Relaxed structures: amorphous In69Sn16Ga15 oxide

A learned potential made each cell by melting and quenching, and DFT then relaxed it at 0 K.

A cell of the glass, with its volume free (Ga6In26O60Sn6), relaxed in r2SCAN+rVV10:
98
Lattice="10.9134 0 0 0 10.9134 0 0 0 10.9134" pbc="T T T"
O 9.979 0.76 0.11
O 3.689 2.494 0.124
In 4.427 5.641 0.129
In 2.89 0.593 0.219
O 6.724 2.403 0.212
O 4.082 9.71 0.175
In 7.544 7.188 0.278
In 10.756 7.787 0.317
O 1.003 9.56 0.378
O 9.13 3.898 0.567
O 6.56 5.476 0.79
In 6.109 10.314 0.971
In 8.636 1.926 1.14
In 2.724 8.533 1.367
Ga 10.911 10.718 1.428
Sn 5.18 2.511 1.513
O 9.239 6.745 1.564
O 1.423 0.968 1.681
O 3.393 6.605 1.659
O 6.409 8.415 1.709
O 4.569 0.62 1.753
O 0.813 4.238 1.765
O 4.569 4.325 1.961
O 7.498 0.513 2.077
O 0.954 7.59 2.138
Ga 6.129 5.183 2.531
In 9.453 4.656 2.574
O 9.863 9.98 2.725
In 1.844 5.74 2.842
O 9.784 2.369 2.943
In 0.998 2.484 3.072
O 3.47 9.447 3.215
In 9.981 7.926 3.298
O 7.523 4.438 3.442
O 5.608 2.247 3.506
O 5.434 6.394 3.699
Sn 6.054 8.305 3.654
O 10.579 5.89 3.779
In 8.373 0.326 3.919
In 4.353 0.509 3.869
O 2.623 1.703 4.182
O 7.969 7.831 4.206
O 6.343 10.178 4.305
O 1.524 4.089 4.484
O 2.578 6.571 4.761
O 0.383 8.252 4.926
In 2.475 8.749 4.902
In 6.459 3.452 5.026
O 4.724 8.17 5.312
O 7.836 1.989 5.408
Ga 2.802 3.074 5.426
O 4.383 4.066 5.379
Sn 4.433 6.089 5.514
O 9.432 10.719 5.592
In 0.577 5.978 5.672
O 4.465 0.371 5.924
In 8.037 6.863 6.01
O 6.391 5.483 6.207
O 9.552 5.513 6.419
In 5.739 9.69 6.444
O 1.872 10.118 6.398
In 10.802 9.369 6.65
Sn 8.803 1.18 6.971
O 10.656 1.909 7.237
O 2.674 2.379 7.17
O 1.451 4.818 7.292
O 9.261 8.08 7.323
O 0.881 7.378 7.417
O 6.703 8.032 7.384
O 7.162 10.876 7.437
Sn 3.192 0.363 7.477
O 3.922 6.373 7.465
Ga 0.389 3.46 7.891
O 4.299 9.608 8.005
O 9.792 10.575 8.228
In 5.93 6.214 8.271
In 9.803 6.287 8.384
O 4.682 1.391 8.645
O 7.811 2.217 8.561
Sn 2.147 6.378 8.578
In 8.097 9.281 8.636
Ga 6.433 1.007 8.924
O 9.904 4.197 8.912
In 3.638 3.191 9.026
O 2.127 0.193 9.195
O 7.853 5.987 9.242
In 0.178 0.868 9.274
O 5.472 4.408 9.318
O 1.167 2.754 9.521
Ga 4.233 8.687 9.544
In 7.633 3.965 9.831
O 2.806 4.939 9.844
O 0.37 6.251 9.945
O 2.722 7.724 9.922
O 5.493 7.38 10.029
O 6.795 10.425 9.972
O 8.979 8.373 10.276
In 0.258 4.226 10.69

A cell of the glass, with its volume free (Ga6In26O60Sn6), relaxed in r2SCAN+rVV10:
98
Lattice="10.8627 0 0 0 10.8627 0 0 0 10.8627" pbc="T T T"
In 3.963 7.163 0.006
O 3.981 2.844 0.13
In 8.722 6.452 0.096
O 8.103 8.829 0.07
O 1.24 4.093 0.17
In 7.027 1.784 0.507
O 9.05 1.898 0.791
In 4.393 10.214 0.849
O 6.77 3.839 1.007
O 9.501 4.446 1.039
Sn 1.036 8.264 1.022
In 10.298 0.239 1.163
Sn 4.931 4.438 1.178
In 2.263 2.228 1.322
O 10.412 7.008 1.276
O 2.97 8.755 1.641
O 4.354 6.251 1.836
O 7.51 6.724 1.804
In 0.387 5.189 1.963
Sn 7.561 8.747 1.996
O 5.617 9.107 2.172
O 3.667 0.74 2.352
O 0.95 0.956 2.452
In 8.297 3.437 2.498
O 6.625 1.559 2.628
O 3.954 3.536 2.63
O 8.811 10.378 2.587
O 0.483 9.208 2.71
O 1.288 3.482 2.9
O 1.689 6.248 3.236
In 4.211 7.816 3.337
In 2.244 10.384 3.363
In 4.852 1.943 3.727
O 9.21 2.165 3.812
O 6.987 4.341 3.846
In 7.922 6.2 3.84
O 8.408 8.241 3.843
O 9.971 5.435 3.872
In 2.779 4.518 4.087
In 7.745 0.713 4.246
In 0.317 2.042 4.208
Sn 10.03 9.404 4.2
O 5.76 7.023 4.409
O 2.974 8.934 4.611
O 0.709 10.828 4.901
Sn 0.537 6.274 5.031
O 6.283 9.863 5.11
O 4.233 3.486 5.211
O 3.777 0.789 5.284
O 6.347 1.745 5.475
O 0.109 8.152 5.493
O 8.946 10.424 5.534
O 1.391 3.193 5.589
O 2.513 6.019 5.574
In 6.188 4.178 5.748
O 7.709 6.392 5.936
Sn 6.48 8.045 6.009
Ga 5.385 0.236 6.117
In 1.684 9.473 6.329
In 3.044 2.274 6.606
O 9.625 2.05 6.764
O 10.657 5.6 6.859
O 4.696 8.045 6.95
Ga 9.611 0.212 7.132
O 5.163 5.45 7.124
Ga 3.568 6.419 7.057
In 0.124 3.54 7.327
O 7.539 3.955 7.317
O 2.37 7.979 7.748
O 7.594 8.386 7.677
O 2.873 10.653 7.671
In 8.593 6.298 7.77
O 0.217 10.231 7.761
O 5.484 10.633 7.924
Ga 8.27 2.446 8.2
O 4.316 2.946 8.15
O 2.381 5.342 8.191
Ga 4.008 9.247 8.199
O 1.655 2.39 8.274
O 8.356 0.507 8.489
In 0.959 6.763 8.692
In 6.025 4.506 8.812
O 9.678 3.472 9.048
In 1.384 0.313 9.241
O 9.918 6.899 9.244
In 7.2 9.706 9.226
In 4.817 1.321 9.305
O 6.708 2.524 9.4
In 2.774 3.849 9.512
O 7.402 5.902 9.461
O 4.688 8.782 9.883
O 4.537 5.256 10.187
O 3.205 0.394 10.33
O 1.931 7.059 10.564
O 6.076 0.128 10.652
O 0.613 1.599 10.749
Ga 10.354 3.141 10.723
O 0.462 9.782 10.758

A cell of the glass, with its volume free (Ga5In27O60Sn6), relaxed in r2SCAN+rVV10:
98
Lattice="10.7705 0 0 0 10.7705 0 0 0 10.7705" pbc="T T T"
In 0.794 7.367 0.102
Sn 10.373 4.434 0.29
In 5.4 1.862 0.426
In 7.258 4.763 0.425
In 9.298 9.721 0.461
In 2.658 10.145 0.609
In 3.197 4.97 0.957
O 7.419 8.609 1.026
O 1.18 5.391 1.086
O 6.908 0.413 1.438
O 6.958 2.999 1.52
O 10.038 8.071 1.484
O 2.035 8.329 1.492
O 4.374 0.361 1.645
O 4.241 3.278 1.573
O 9.009 5.359 1.654
O 9.964 3 1.95
O 4.823 8.308 1.855
O 6.43 5.828 2.249
O 9.883 0.066 2.355
In 8.282 1.558 2.39
Sn 6.041 9.736 2.413
O 1.839 0.206 2.474
In 8.342 7.242 2.557
In 0.63 9.097 2.845
In 0.428 1.68 3.048
In 5.743 3.858 3.014
O 3.433 5.657 2.968
Ga 9.191 4.359 3.233
Sn 3.483 1.204 3.306
O 2.162 2.772 3.441
In 4.978 6.95 3.488
O 7.099 8.532 3.745
O 7.972 3.135 3.927
O 4.763 10.298 4.022
O 4.969 2.24 4.222
O 10.763 4.468 4.236
In 2.071 4.815 4.186
O 9.975 8.083 4.16
O 7.89 0.482 4.398
O 8.492 5.782 4.463
O 1.777 8.593 4.545
O 5.452 5.018 4.76
O 10.598 1.74 5.083
In 8.637 9.367 5.114
O 2.693 0.61 5.169
O 4.673 7.919 5.336
In 6.028 0.335 5.466
Sn 3.28 9.429 5.505
In 8.617 2.087 5.676
Ga 0.4 7.935 5.725
O 1.29 6.206 5.809
Sn 7.045 5.37 5.868
O 2.72 3.975 6.011
Sn 10.165 5.129 6.044
In 4.612 3.18 6.157
In 1.522 2.041 6.294
O 10.388 9.544 6.355
O 6.393 2.065 6.49
O 8.467 4.126 6.629
O 7.226 9.718 6.596
O 7.188 7.01 6.914
O 4.708 10.029 6.859
O 9.915 6.859 6.967
Ga 5.795 8.281 7.089
O 0.375 3.867 7.319
O 5.881 4.442 7.341
O 2.214 9.092 7.29
O 3.418 1.983 7.604
O 8.625 1.496 7.702
In 1.914 5.289 7.712
O 4.425 7.063 7.846
O 0.945 1.172 8.184
In 0.38 9.833 8.252
In 7.062 2.855 8.41
In 4.271 0.269 8.608
Ga 3.099 8.071 8.611
In 7.689 10.432 8.64
In 8.607 7.03 8.659
O 6.335 8.835 8.888
In 4.982 5.344 8.989
O 1.737 6.938 8.997
O 9.232 8.98 9.068
In 10.034 2.04 9.165
Ga 2.353 2.489 9.231
O 3.024 4.275 9.201
O 6.11 1.029 9.271
O 6.964 6.265 9.783
O 3.834 9.283 9.808
O 5.868 3.648 9.94
O 8.777 3.643 9.931
O 10.07 6.118 9.939
O 8.885 0.654 10.207
O 3.275 1.239 10.23
O 0.788 2.972 10.243
O 0.802 9.632 10.269
O 4.29 6.346 10.66
In 5.713 7.902 10.669

A cell of the glass, with its volume free (Ga6In26O60Sn6), relaxed in r2SCAN+rVV10:
98
Lattice="10.7963 0 0 0 10.7963 0 0 0 10.7963" pbc="T T T"
Ga 6.995 5.187 0.048
In 9.945 2.72 0.119
O 3.556 6.784 0.052
O 6.131 1.215 0.174
O 0.761 9.772 0.234
O 8.105 3.743 0.29
In 1.755 7.888 0.483
O 0.094 6.226 0.716
O 0.789 1.463 0.756
O 3.426 1.782 0.779
O 5.523 4.169 0.774
O 3.493 9.546 0.799
O 8.663 1.138 0.922
Ga 3.921 5.136 0.984
In 5.164 8.041 0.958
Sn 9.059 6.984 1.421
O 7.145 6.36 1.608
In 10.199 10.734 1.622
In 4.844 0.259 1.697
Ga 1.912 2.663 1.693
In 7.216 2.53 1.798
O 9.086 8.901 1.785
O 2.489 4.479 1.922
O 6.259 9.483 1.949
O 0.08 3.524 1.953
O 4.6 6.445 2.373
Sn 0.639 5.323 2.512
O 1.685 7.168 2.702
O 5.702 1.73 2.887
O 9.869 6.503 3.208
O 2.359 1.891 3.286
O 8.755 0.387 3.442
O 7.652 3.941 3.353
O 0.4 10.234 3.379
In 6.247 5.52 3.489
In 7.708 9.355 3.457
O 4.346 10.288 3.773
In 3.202 6.195 3.991
In 2.368 10.715 3.971
In 0.207 8.134 4.225
O 6.73 7.51 4.287
O 4.481 4.564 4.352
O 1.452 4.953 4.444
Sn 10.181 0.675 4.782
In 5.379 1.099 4.796
O 9.977 2.622 4.766
In 2.058 2.972 4.998
O 1.979 9.026 4.986
In 5.211 8.717 5.242
O 9.094 8.677 5.155
O 6.687 10.256 5.194
Sn 8.348 3.667 5.265
O 1.313 0.97 5.568
O 9.537 5.276 5.593
O 6.874 5.118 5.724
O 3.842 7.231 5.656
O 6.642 2.432 5.783
O 3.818 2.121 5.946
In 8.13 6.844 5.911
O 0.79 7.157 6.002
Ga 0.48 5.332 6.201
In 5.077 4.018 6.299
O 4.099 9.973 6.597
O 9.661 0.308 6.665
O 0.917 3.505 6.684
Sn 2.356 8.231 6.784
In 8.005 9.874 6.842
In 2.739 0.716 7.242
O 6.631 8.259 7.234
O 8.61 3.07 7.313
O 3.502 4.848 7.323
Ga 7.033 2.178 7.634
In 10.393 2.098 7.742
O 1.529 9.812 7.831
O 8.835 6.726 7.887
O 1.067 5.749 8.006
O 6.831 0.408 8.122
O 5.711 3.219 8.325
O 3.591 7.961 8.366
In 5.019 9.607 8.468
In 1.935 3.916 8.56
O 1.585 1.794 8.68
In 4.185 6.044 8.861
Ga 7.45 7.59 8.953
O 8.598 9.245 8.959
In 10.629 9.7 9.022
O 3.937 0.55 9.077
Sn 10.281 6.063 9.207
O 9.718 0.92 9.37
O 10.616 3.999 9.422
O 6.184 6.159 9.454
O 0.488 7.767 9.514
O 3.405 4.256 10.017
O 6.239 8.863 10.006
In 7.674 0.045 10.114
In 4.773 2.551 10.069
O 8.575 6.539 10.318
In 2.303 0.362 10.443

A cell of the glass, with its volume free (Ga6In26O60Sn6), relaxed in r2SCAN+rVV10:
98
Lattice="10.7368 0 0 0 10.7368 0 0 0 10.7368" pbc="T T T"
O 3.478 6.498 0.182
O 10.478 0.041 0.407
In 5.335 5.635 0.563
Ga 7.85 3.751 0.717
Ga 3.481 2.882 0.845
Sn 10.724 5.1 0.839
In 0.595 1.796 0.959
O 7.847 8.431 1.109
O 5.716 10.042 1.153
In 6.851 1.029 1.279
In 3.717 0.013 1.44
In 9.898 8.844 1.425
O 9.655 3.574 1.639
O 4.88 1.914 1.719
O 7.079 5.234 1.685
O 4.187 4.502 1.93
O 9.81 6.641 1.869
O 1.536 7.854 1.896
O 2.145 2.57 2.08
In 3.103 6.339 2.253
O 7.342 2.736 2.526
O 1.192 5.121 2.557
O 4.813 7.743 2.708
Sn 6.509 8.893 2.66
Ga 8.256 6.109 2.765
O 7.731 10.583 2.915
O 10.606 1.577 3.059
O 2.779 10.237 3.146
In 5.328 3.454 3.305
O 10.284 8.992 3.53
Sn 9.181 2.95 3.553
In 0.643 7.06 3.661
O 7.542 7.479 3.752
In 1.585 3.329 3.882
O 8.986 4.913 3.993
In 0.905 10.618 4.004
O 2.744 6.641 4.31
In 3.641 8.687 4.316
O 5.595 9.84 4.456
In 7.069 0.726 4.666
O 3.384 3.742 4.766
O 5.81 5.004 4.753
O 5.502 2.102 4.862
O 1.879 1.443 5.121
O 8.234 2.369 5.19
O 10.7 3.432 5.293
O 1.773 9.05 5.335
O 10.353 6.835 5.443
In 6.772 6.741 5.634
In 9.481 8.846 5.642
O 10.234 0.132 5.662
In 3.909 5.487 5.795
Ga 9.825 5.077 5.856
O 4.683 7.879 6.039
In 3.716 2.001 6.104
In 6.746 3.56 6.164
O 7.51 8.609 6.233
O 8.095 5.284 6.513
Sn 5.69 9.61 6.614
Sn 0.53 1.578 6.663
O 6.861 0.492 6.753
O 3.944 0.027 6.94
Ga 1.654 9.126 7.122
O 4.948 3.243 7.297
O 5.699 5.891 7.318
O 1.989 2.684 7.494
O 10.534 8.727 7.538
O 2.955 5.737 7.592
O 10.584 4.927 7.708
O 1.357 0.017 8.098
O 7.699 3.222 8.073
O 9.906 1.451 8.233
In 4.358 7.184 8.403
O 2.549 8.263 8.437
In 7.411 1.19 8.647
In 10.314 6.885 8.626
O 5.475 9.135 8.559
In 7.278 5.457 8.678
O 8.339 7.221 8.728
In 1.951 4.38 8.757
In 9.643 3.406 8.932
In 3.619 0.044 9.056
Ga 5.096 3.086 9.113
Sn 10.338 10.255 9.153
O 8.336 10.171 9.26
O 5.411 1.286 9.451
O 5.953 6.852 9.818
In 7.132 8.566 9.846
O 3.62 3.816 9.97
O 0.949 6.022 10.036
O 6.287 4.109 10.16
O 10.669 8.469 10.16
O 0.593 3.427 10.301
O 8.946 4.883 10.261
In 2.013 7.949 10.549
O 8.055 2.019 10.635
O 3.351 9.475 10.615
O 2.716 1.294 10.704

A cell of the glass, with its volume free (Ga5In27O62Sn7), relaxed in r2SCAN+rVV10:
101
Lattice="10.9489 0 0 0 10.9489 0 0 0 10.9489" pbc="T T T"
O 9.531 0.471 0.09
Sn 2.037 2.12 0.062
In 7.491 2.691 0.235
In 7.728 10.37 0.181
O 9.838 5.952 0.316
Ga 10.788 7.693 0.36
O 0.913 9.439 0.437
O 5.756 10.032 0.637
O 3.055 0.498 0.681
O 8.926 8.682 0.748
In 2.418 5.471 0.763
O 5.505 2.095 0.984
O 9.367 3.112 1.307
O 3.371 8.576 1.277
O 6.752 4.441 1.43
O 6.389 7.089 1.544
Ga 9.78 1.313 1.735
O 0.723 1.584 1.727
Ga 9.812 4.804 1.733
O 2.808 3.1 1.776
O 7.849 1.06 1.873
In 4.801 3.706 1.993
In 2.132 10.118 1.954
In 5.288 8.702 2.172
O 3.826 5.647 2.271
O 10.901 7.845 2.287
O 0.642 4.899 2.448
Sn 9.199 8.954 2.69
O 7.249 9.548 3
Sn 1.277 3.082 3.085
In 6.918 5.742 3.067
O 8.955 5.247 3.296
O 9.733 10.876 3.283
Sn 7.439 0.512 3.783
O 1.932 10.729 3.847
In 10.905 6.548 3.95
O 4.386 8.875 4.012
O 5.331 4.291 4.068
O 10.689 2.368 4.197
In 3.446 5.613 4.27
O 5.502 0.755 4.402
O 9.335 7.964 4.378
O 7.546 2.405 4.507
O 1.901 7.014 4.472
O 2.433 3.715 4.602
O 6.824 6.972 4.679
In 0.214 0.384 4.894
In 9.102 3.707 4.862
In 2.438 8.938 4.914
O 10.741 5.037 5.345
In 5.417 2.606 5.437
Ga 7.938 8.292 5.585
In 5.327 9.909 5.558
O 7.69 10.222 5.559
O 0.452 9.427 5.696
O 4.095 6.31 6.081
O 8.235 5 6.341
In 6.133 5.984 6.37
O 3.45 9.654 6.548
O 1.026 1.326 6.648
In 1.932 3.267 6.604
O 3.761 2.064 6.773
O 6.257 8.131 6.785
Ga 10.141 5.655 6.989
O 9.092 7.835 7.033
O 8.496 2.024 7.069
O 5.826 3.968 7.069
O 0.682 6.911 7.326
Sn 10.863 8.811 7.496
O 5.698 10.712 7.471
In 2.696 6.531 7.592
O 0.096 3.925 7.691
In 7.699 0.185 7.766
In 2.918 0.327 7.782
O 2.818 4.536 7.987
O 9.832 10.667 7.997
In 10.384 1.891 8.051
In 7.829 3.804 8.074
Sn 5.491 8.856 8.534
O 9.198 5.642 8.633
O 1.501 9.656 8.552
In 4.529 3.712 8.828
O 3.884 7.6 8.88
In 8.412 7.541 9.104
O 6.43 6.966 9.213
O 7.403 9.432 9.168
O 4.091 10.169 9.416
O 0.994 1.348 9.467
O 10.276 8.358 9.494
O 3.661 1.978 9.609
O 9.154 2.972 9.559
O 6.522 4.015 9.686
O 6.82 1.04 9.847
In 10.552 4.539 9.779
In 10.917 10.493 9.907
In 2.653 8.666 10.229
O 1.451 6.889 10.595
Sn 4.895 0.666 10.685
O 1.299 3.953 10.726
O 4.158 4.84 10.667
In 5.984 5.812 10.872
